Relaxed surfaces of Sr8TeCr7O32 (P1)

Miller indices refer to the conventional cell with roughly a = 8.6 Å, b = 10.0 Å, c = 10.0 Å, alpha = 84.7°, beta = 113.7°, gamma = 66.3°. A slab's termination, or an adsorbate's site, needn't be the most stable one. Unless it was free, the lattice is the bulk crystal's, which may come from another functional.

A (111) slab (21 Cr, 96 O, 24 Sr and 3 Te atoms), relaxed in r2SCAN with the first 73 atoms held:
144
Lattice="10.2445 0 0 -2.2044 13.4257 0 0 0 31.601" pbc="T T F"
O 6.768 1.152 12.038
O 1.195 4.544 11.998
O 5.701 7.659 12.107
O 0.062 11.195 12.067
Cr 2.153 5.758 12.549
Cr 0.991 12.453 12.585
Sr 2.479 2.298 12.652
Sr 1.335 9.011 12.698
O 8.573 3.556 12.778
O 7.43 10.24 12.771
O 3.563 5.064 13.045
O 2.422 11.837 13.109
O 6.431 5.069 13.51
O 5.33 11.823 13.499
O 1.423 6.608 13.735
Sr 8.598 1.108 13.847
O 0.25 13.305 13.758
Sr 7.479 7.826 13.903
Cr 7.868 4.406 13.98
Cr 6.749 11.122 13.969
O 8.823 5.647 14.486
O 7.732 12.334 14.477
O 0.675 1.925 14.585
O 4.233 2.302 14.582
O 3.169 9.024 14.55
O -0.405 8.643 14.734
O 6.339 0.627 14.992
O 5.211 7.299 15.031
O 7.584 3.328 15.173
O 6.442 10.051 15.164
O 2.086 4.308 15.38
O 0.972 10.831 15.413
Sr 4.575 4.791 15.463
Sr 3.499 11.487 15.46
Cr 5.031 1.34 15.655
Cr 3.931 8.093 15.666
Te 1.068 2.957 16.034
Cr 0 9.649 15.982
Sr 0.432 6.341 16.149
O 4.095 0.108 16.177
Sr -0.608 12.868 16.159
O 2.947 6.938 16.268
O 8.928 1.003 16.445
O 7.729 7.674 16.457
O -1.297 10.414 16.608
O -0.293 3.891 16.773
O 5.438 2.292 16.942
O 4.367 9.097 16.901
O 6.491 5.344 17.138
O 0.748 8.727 17.109
O 5.419 12.118 17.069
O 1.885 1.808 17.178
Cr 6.378 13.332 17.621
Cr 7.42 6.602 17.656
Sr 6.704 9.873 17.723
Sr 7.764 3.159 17.769
O 3.614 4.389 17.843
O 2.553 11.13 17.85
O 7.788 12.639 18.117
O 8.851 5.986 18.18
O 1.515 5.972 18.57
O 0.411 12.643 18.581
O 7.852 0.757 18.806
O 6.679 7.453 18.83
Sr 2.578 8.682 18.919
Sr 3.664 1.975 18.975
Cr 2.934 5.271 19.04
Cr 1.848 11.98 19.051
O 3.916 6.483 19.548
O 9.598 3.173 19.622
O 2.803 13.221 19.557
O 4.9 9.499 19.656
O 8.457 9.877 19.653
O 3.081 2.548 7.711
O 1.979 9.261 7.771
O 1.154 4.323 8.499
O 0.025 11.043 8.472
Sr 3.233 0.252 8.95
Cr 2.533 3.519 8.892
Sr 2.146 6.926 8.928
Cr 1.394 10.252 8.92
O 3.618 4.704 9.308
O 2.467 11.456 9.338
O 9.368 1.58 9.39
O 8.192 8.27 9.528
O 4.495 7.571 9.55
O 5.568 0.977 9.709
O -0.088 6.451 9.868
O -1.205 13.14 9.887
O 2.222 2.492 10.142
O 1.036 9.257 10.178
O 5.917 10.166 10.248
O 6.981 3.24 10.298
Sr 9.529 3.905 10.413
Sr 8.422 10.654 10.399
Cr 9.946 0.541 10.481
Cr 8.844 7.184 10.534
Cr 6.023 2.044 10.877
O 7.81 5.942 10.85
Te 4.938 8.757 10.86
O 6.65 12.809 10.885
Sr 5.381 5.26 11.104
Sr 4.196 12.155 11.121
O 3.5 0.1 11.391
O 2.476 6.855 11.377
O 4.73 2.818 11.523
O 3.552 9.67 11.603
O 0.09 1.421 11.83
O -1.011 7.974 11.934
O 6.095 2.843 19.825
O 1.385 1.468 20.122
O 0.307 8.206 20.057
O 2.625 4.197 20.23
O 1.568 10.901 20.24
Sr -0.297 5.65 20.493
Sr -1.426 12.384 20.506
Cr -0.992 8.926 20.745
Cr 0.097 2.254 20.767
O 7.507 4.941 20.803
O 6.392 11.791 20.779
Sr 6.847 0.44 21.21
Cr 6.445 3.737 21.177
Sr 5.82 6.952 21.215
Te 5.292 10.399 21.21
O 9.37 1.064 21.335
O 8.336 7.675 21.28
O 3.908 1.764 21.475
O 2.87 8.517 21.468
O 5.117 4.521 21.748
O 0.558 3.308 21.945
O 3.94 11.384 21.926
O -0.538 9.939 21.957
O 1.44 6.281 22.24
O 7.028 2.723 22.283
O 5.967 9.177 22.347
O 0.321 12.943 22.299
Cr 3.561 0.755 22.733
Sr 2.859 4.022 22.67
Cr 2.523 7.459 22.693
Sr 1.711 10.728 22.707
O 3.88 6.637 23.108
O 4.941 0.027 23.207
O 2.942 1.734 23.873
O 1.949 8.4 23.883

A (-111) slab (21 Cr, 96 O, 24 Sr and 3 Te atoms), relaxed in r2SCAN with the first 73 atoms held:
144
Lattice="10.2961 0 0 2.1596 13.433 0 0 0 31.6079" pbc="T T F"
O 5.264 10.402 11.931
O 8.823 0.304 12.037
O 4.241 3.62 11.975
O 9.937 6.803 12.041
Cr 7.836 1.507 12.549
Sr 8.526 4.713 12.639
Te 8.97 8.242 12.583
Sr 9.624 11.622 12.669
O 3.491 12.831 12.743
O 2.442 6.074 12.778
O 6.423 0.795 13.027
O 7.354 7.534 13.039
O 4.551 7.67 13.444
O 3.495 0.863 13.492
O 8.53 2.373 13.745
Sr 2.423 3.674 13.838
O 9.8 9.265 13.822
Sr 3.498 10.37 13.815
Cr 2.052 0.21 13.96
Cr 3.149 6.963 13.952
O 1.124 1.451 14.519
O 6.704 4.785 14.488
O 2.176 8.176 14.477
O 7.796 11.527 14.495
O 10.342 4.495 14.628
O 11.493 11.266 14.661
O 4.661 3.07 15.009
O 5.754 9.806 14.965
O 3.51 5.913 15.149
O 4.482 12.521 15.116
O 8.953 6.682 15.275
Sr 5.374 0.535 15.427
Sr 6.398 7.252 15.407
O 10.034 13.373 15.377
Cr 5.961 3.854 15.617
Cr 7.052 10.563 15.602
Cr 9.914 5.489 15.871
Cr 11.023 12.192 15.935
Sr 9.449 2.052 16.116
O 8.036 9.374 16.137
O 6.947 2.676 16.173
Sr 10.572 8.768 16.161
O 2.16 3.642 16.361
O 3.241 10.17 16.406
O 11.195 6.252 16.532
O 12.292 12.961 16.606
O 5.559 4.852 16.87
O 6.643 11.527 16.878
O 9.129 4.559 16.974
O 10.265 11.21 17.018
O 3.505 0.96 17.084
O 4.551 7.893 17.081
Te 2.538 2.398 17.626
Cr 3.565 9.096 17.592
Sr 3.193 5.779 17.713
Sr 4.254 12.303 17.682
O 6.306 0.231 17.821
O 7.356 6.988 17.786
O 0.923 1.691 18.082
O 2.151 8.385 18.07
O 8.416 1.826 18.487
O 9.52 8.452 18.535
O 4.258 9.962 18.788
O 3.369 3.422 18.865
Sr 7.362 4.527 18.858
Sr 8.447 11.263 18.881
Cr 7.014 1.12 18.996
Cr 8.076 7.8 19.003
O 6.041 2.332 19.52
O 1.364 5.684 19.539
O 2.432 12.375 19.531
O 7.148 9.041 19.562
O 6.07 12.085 19.671
O 7.882 5.158 7.722
O 8.98 11.849 7.734
O 8.776 0.183 8.432
O 9.915 6.765 8.521
Sr 7.783 2.811 8.926
Cr 8.497 6.055 8.925
Sr 8.836 9.574 8.95
Cr 9.568 12.834 8.885
O 6.338 0.601 9.315
O 2.622 10.78 9.346
O 1.612 4.068 9.4
O 7.486 7.301 9.399
O 6.5 10.279 9.612
O 5.463 3.537 9.653
O 10.02 2.209 9.865
O 11.05 8.927 9.924
O 8.762 4.962 10.13
O 9.927 11.832 10.142
O 5.065 12.514 10.225
O 4.022 5.771 10.282
Sr 1.516 6.402 10.379
Sr 2.541 13.125 10.359
Cr 1.042 2.993 10.464
Cr 2.092 9.73 10.453
O 2.129 1.799 10.787
Cr 4.985 4.562 10.844
O 3.186 8.536 10.765
Cr 6.032 11.317 10.798
Sr 4.559 1.153 11.087
Sr 5.607 7.872 11.066
O 7.515 2.586 11.37
O 8.582 9.508 11.351
O 6.265 5.336 11.508
O 7.314 12.1 11.461
O 1.768 10.594 11.827
O 0.676 3.817 11.852
O 5.026 5.568 19.652
O 9.63 3.962 19.981
O 10.706 10.658 20.056
O 7.378 0.063 20.181
O 8.356 6.687 20.163
Sr 10.233 1.417 20.423
Sr 11.362 8.144 20.447
O 2.449 0.772 20.516
Cr 10.913 4.724 20.658
O 3.5 7.524 20.711
Cr 11.996 11.458 20.688
Cr 4.586 6.325 21.048
Cr 5.657 13.009 20.981
Sr 4.13 2.871 21.183
O 1.574 3.506 21.208
Sr 5.199 9.613 21.159
O 2.676 10.269 21.26
O 7.142 4.296 21.403
O 8.194 11.165 21.397
O 4.78 0.384 21.623
O 5.871 7.099 21.714
O 10.433 5.731 21.862
O 11.529 12.509 21.863
O 3.991 5.215 22.064
O 5.009 12.01 22.07
O 8.545 2.089 22.246
O 9.724 8.636 22.333
Cr 7.444 3.266 22.648
Sr 8.114 6.477 22.601
Sr 9.22 13.389 22.612
Te 8.593 10.02 22.761
O 6.067 2.45 23.026
O 7.071 9.081 23.11
O 7.967 4.224 23.848
O 9.2 11.192 24.003

A (100) slab (14 Cr, 64 O, 16 Sr and 2 Te atoms), relaxed in r2SCAN with the first 36 atoms held:
96
Lattice="10.0468 0 0 -0.8518 10.028 0 0 0 29.0206" pbc="T T F"
Cr 4.527 3.091 12.423
Cr 9.145 8.097 12.355
Sr 6.726 5.612 12.593
Sr 2.133 0.602 12.655
O 7.549 8.146 12.735
O 2.927 3.079 12.813
O 8.44 3.659 12.814
O 2.998 8.671 12.764
Sr 0.859 4.655 12.949
Sr 5.453 9.644 12.931
Cr 8.593 2.057 13.163
Cr 3.18 7.09 13.165
O 0.031 8.541 13.618
O 0.085 1.831 13.72
O 5.45 3.548 13.684
O 4.743 6.905 13.659
O 7.533 1.584 14.313
O 2.199 6.66 14.397
O 9.453 5.889 14.623
O 4.724 0.743 14.677
O 6.662 5.567 15.262
O 2.153 0.474 15.355
O 1.353 3.876 15.376
O 5.993 8.88 15.35
Cr 3.711 0.303 15.879
Te 8.337 5.328 15.938
Sr 5.972 2.674 16.062
Sr 0.632 7.85 16.076
O 3.919 4.26 16.183
O 8.536 9.293 16.194
O 8.391 3.559 16.347
O 3.048 8.759 16.298
Sr 0.125 1.759 16.436
Sr 4.697 6.785 16.384
Cr 2.336 4.305 16.611
Cr 6.943 9.301 16.608
O 2.901 10.022 7.659
O 8.137 4.791 7.765
O 0.366 2.629 8.426
O 4.886 7.676 8.431
O -0.028 9.34 8.362
O 5.568 4.334 8.513
Te 1.74 9.214 8.791
Cr 7.16 4.15 8.883
O 1.848 7.387 8.994
O 7.37 2.507 9.079
Sr 9.399 6.524 9.222
O 7.434 8.083 9.207
Sr 4.924 1.667 9.277
O 2.875 3.117 9.268
Sr 9.081 0.664 9.529
Sr 3.636 5.674 9.566
Cr 5.843 8.163 9.628
Cr 1.268 3.143 9.652
O 5.564 9.749 10.047
O 0.932 4.719 10.059
O 3.029 0.064 10.333
O 7.542 4.984 10.253
O 0.898 2.164 10.922
O 5.483 7.179 10.9
O 4.851 4.169 11.244
O -0.556 9.167 11.175
O 9.48 6.567 11.816
O 8.257 1.114 11.875
O 4.923 1.578 11.89
O 2.785 6.106 11.917
O 4.064 1.295 17.128
O 7.444 0.788 17.187
O 2.017 5.833 17.171
O 8.868 6.396 17.301
O 2.023 3.222 17.786
O 6.639 8.194 17.76
O 1.389 0.152 18.133
O 6.058 5.206 18.062
O 3.955 7.403 18.748
O 9.426 2.373 18.798
O 5.937 2.662 18.977
O 0.505 7.692 19.175
Cr 5.637 4.253 19.347
Sr 3.237 1.709 19.475
Sr 7.858 6.746 19.544
Cr 0.154 9.284 19.465
O 4.028 4.321 19.705
Sr 7.488 0.844 19.777
Sr 2.038 5.824 19.776
O 8.584 9.321 19.814
O 9.594 4.874 19.947
O 4.138 9.907 19.903
Cr 4.32 8.256 20.113
Cr -0.25 3.23 20.159
O 5.897 8.047 20.528
O 1.339 3.049 20.551
O 6.525 4.76 20.585
O 1.035 9.881 20.667
O 3.308 7.636 21.214
O 8.796 2.604 21.266

A (011) slab (14 Cr, 64 O, 16 Sr and 2 Te atoms), relaxed in r2SCAN with the first 44 atoms held:
96
Lattice="8.6321 0 0 -0.506 10.9122 0 0 0 30.2218" pbc="T T F"
O 2.723 9.093 12.141
O 7.215 3.663 12.208
Sr 7.045 0.901 12.524
O 4.616 4.866 12.491
Sr 2.43 6.399 12.523
Cr 0.169 3.76 12.628
Cr 4.291 9.183 12.607
O 0.122 10.265 12.609
O 0.612 2.237 13.008
O 4.731 7.657 12.971
O 0.416 7.686 13.45
O 4.997 1.968 13.514
Sr 2.649 0.849 13.904
Te 4.594 3.692 13.884
O 0.307 4.796 13.903
Sr 6.816 6.468 13.934
Cr -0.007 9.204 13.87
O 4.384 10.16 13.925
O 2.844 3.538 14.334
O 7.061 9.112 14.326
O 7.313 1.055 15.112
O 5.683 4.459 15.117
O 2.786 6.483 15.105
O 0.95 9.777 15.069
O 5.272 7.304 15.831
O 1.203 1.698 15.873
Sr 1.466 4.474 16.248
O 3.843 0.632 16.291
Cr 8.263 1.647 16.312
O 7.941 6.113 16.292
Cr 3.715 7.136 16.298
Sr 5.527 9.957 16.263
O 7.862 3.18 16.71
O 3.232 8.638 16.708
O 3.561 3.214 17.125
O 7.59 8.668 17.163
O 8.115 0.61 17.587
Cr 3.967 1.689 17.553
Sr 5.84 4.496 17.645
O 3.646 6.098 17.582
Cr 8.032 7.151 17.573
Sr 1.234 9.99 17.619
O 5.531 1.779 18.018
O 0.957 7.26 18.051
O 2.584 6.151 7.765
O 7.112 0.715 7.874
O 1.006 1.595 8.339
O 5.1 6.93 8.436
Cr 8.113 1.488 8.902
Cr 3.525 6.892 8.865
Sr 1.385 4.223 8.952
O 8.04 5.881 9.048
Sr 5.422 9.656 8.954
O 3.942 0.383 9.074
O 3.091 8.468 9.131
O 7.651 3.047 9.208
O 3.576 3.087 9.406
O 7.632 8.57 9.402
Cr 3.951 1.644 10.121
Cr 8.019 7.126 10.108
Sr 5.782 4.568 10.193
O 3.427 5.959 10.232
Sr 1.236 9.985 10.214
O 8.168 0.562 10.28
O 5.447 1.859 10.728
O 0.877 7.361 10.727
O 2.88 1.231 11.305
O 6.953 6.689 11.288
O 1.101 4.364 11.416
O 5.259 9.813 11.429
O 2.997 1.131 18.756
O 7.067 6.549 18.762
O 5.295 9.678 18.823
O 1.32 4.227 18.886
O 7.39 3.488 19.392
O 2.732 9.118 19.513
Sr 7.022 0.908 19.914
Sr 2.518 6.315 19.93
O 0.048 10.308 19.863
Cr 0.237 3.735 20.039
O 4.874 4.963 19.969
Cr 4.27 9.28 20.049
O 0.639 2.288 20.726
O 4.642 7.819 20.721
O 5.207 2.449 21.046
O 0.15 4.929 21.138
O 0.747 7.595 21.143
O 4.365 10.531 21.1
Sr 2.899 1.323 21.239
Sr 6.806 6.6 21.244
Cr 4.74 4.008 21.321
Te 0.25 9.333 21.403
O 3.153 3.942 21.701
O 7.178 9.088 21.983
O 1.359 10.323 22.438
O 5.629 4.733 22.467
